Relaxed crystal structures

BaCeW2N6 (Amm2), relaxed in r2SCAN:
{"group": "Amm2", "cell": {"a": 3.826, "b": 7.815, "c": 9.407}, "sites": [["Ba", "2a", 0, 0, 0], ["Ce", "2a", 0, 0, 0.4274], ["W", "4e", 0.5, 0.2327, 0.7317], ["N", "2b", 0.5, 0, 0.2719], ["N", "2b", 0.5, 0, 0.7959], ["N", "4d", 0, 0.24, 0.2872], ["N", "4e", 0.5, 0.2087, 0.5431]]}

BaMg2Ga2N4 (Cm), relaxed in r2SCAN:
{"group": "Im", "cell": {"a": 8.396, "b": 3.411, "c": 8.397, "beta": 89.62}, "sites": [["Ba", "2a", 0, 0, 0], ["Ga", "2a", 0.1869, 0, 0.3581], ["Ga", "2a", 0.6307, 0, 0.1892], ["Mg", "2a", 0.8234, 0, 0.6261], ["Mg", "2a", 0.364, 0, 0.8217], ["N", "2a", 0.4041, 0, 0.2364], ["N", "2a", 0.7502, 0, 0.3924], ["N", "2a", 0.6037, 0, 0.7686], ["N", "2a", 0.2137, 0, 0.5889]]}

BaZn2Ga2N4 (Cm), relaxed in r2SCANh:
{"group": "Im", "cell": {"a": 8.347, "b": 3.34, "c": 8.376, "beta": 88.82}, "sites": [["Ba", "2a", 0, 0, 0], ["Ga", "2a", 0.1846, 0, 0.3488], ["Ga", "2a", 0.6306, 0, 0.1774], ["Zn", "2a", 0.8275, 0, 0.6119], ["Zn", "2a", 0.3689, 0, 0.8303], ["N", "2a", 0.4011, 0, 0.2248], ["N", "2a", 0.7488, 0, 0.3843], ["N", "2a", 0.5969, 0, 0.7633], ["N", "2a", 0.21, 0, 0.5767]]}

BaMg2In2N4 (C2/m), relaxed in r2SCAN:
{"group": "I2/m", "cell": {"a": 8.688, "b": 3.578, "c": 8.841, "beta": 89.43}, "sites": [["Ba", "2a", 0, 0, 0], ["In", "4i", 0.1692, 0, 0.374], ["Mg", "4i", 0.6413, 0, 0.1907], ["N", "4i", 0.4068, 0, 0.2475], ["N", "4i", 0.7684, 0, 0.3966]]}

BaZn2In2N4 (C2/m), relaxed in r2SCAN:
{"group": "I2/m", "cell": {"a": 8.543, "b": 3.528, "c": 8.863, "beta": 88.1}, "sites": [["Ba", "2a", 0, 0, 0], ["In", "4i", 0.1619, 0, 0.374], ["Zn", "4i", 0.6421, 0, 0.19], ["N", "4i", 0.4086, 0, 0.2496], ["N", "4i", 0.7743, 0, 0.3974]]}

Li2BaSn2N4 (C2/m), relaxed in r2SCAN:
{"group": "I2/m", "cell": {"a": 7.589, "b": 3.624, "c": 8.869, "beta": 88.89}, "sites": [["Ba", "2a", 0, 0, 0], ["Sn", "4i", 0.1212, 0, 0.3643], ["Li", "4i", 0.6536, 0, 0.2035], ["N", "4i", 0.3961, 0, 0.2683], ["N", "4i", 0.8263, 0, 0.4062]]}

BaCuGa3N4 (Cm), relaxed in r2SCAN:
{"group": "Im", "cell": {"a": 8.434, "b": 3.281, "c": 8.418, "beta": 91.91}, "sites": [["Ba", "2a", 0, 0, 0], ["Ga", "2a", 0.1476, 0, 0.375], ["Ga", "2a", 0.6584, 0, 0.1956], ["Ga", "2a", 0.8337, 0, 0.6285], ["Cu", "2a", 0.4016, 0, 0.8495], ["N", "2a", 0.4278, 0, 0.219], ["N", "2a", 0.7624, 0, 0.409], ["N", "2a", 0.6268, 0, 0.7572], ["N", "2a", 0.2262, 0, 0.5863]]}

LiBaIn3N4 (Cm), relaxed in r2SCANh:
{"group": "Im", "cell": {"a": 8.871, "b": 3.584, "c": 8.757, "beta": 95.16}, "sites": [["Ba", "2a", 0, 0, 0], ["In", "2a", 0.1459, 0, 0.3685], ["In", "2a", 0.7023, 0, 0.2084], ["In", "2a", 0.8715, 0, 0.6291], ["Li", "2a", 0.4203, 0, 0.8013], ["N", "2a", 0.4713, 0, 0.2509], ["N", "2a", 0.8911, 0, 0.3895], ["N", "2a", 0.6503, 0, 0.7254], ["N", "2a", 0.2736, 0, 0.5872]]}

BaZn3SnN4 (Cm), relaxed in r2SCAN:
{"group": "Im", "cell": {"a": 8.564, "b": 3.428, "c": 8.649, "beta": 89.21}, "sites": [["Ba", "2a", 0, 0, 0], ["Sn", "2a", 0.1677, 0, 0.3592], ["Zn", "2a", 0.6208, 0, 0.1859], ["Zn", "2a", 0.8379, 0, 0.611], ["Zn", "2a", 0.337, 0, 0.8283], ["N", "2a", 0.3814, 0, 0.2326], ["N", "2a", 0.7405, 0, 0.4039], ["N", "2a", 0.5634, 0, 0.7671], ["N", "2a", 0.2062, 0, 0.591]]}
